Relaxed structures: SnAlAsSe

In SnAlAsSe, every Sn atom was replaced by Ge or Pb. Each began in the structure of SnAlAsSe, and the atoms and the lattice relaxed within its symmetry.

PbAlAsSe (P4/mmm), held on the lattice of SnAlAsSe, relaxed in PBE (VASP):
{"group": "P4/mmm", "cell": {"a": 4.034, "c": 5.662}, "sites": [["Al", "1a", 0, 0, 0], ["As", "1c", 0.5, 0.5, 0], ["Pb", "1d", 0.5, 0.5, 0.5], ["Se", "1b", 0, 0, 0.5]]}
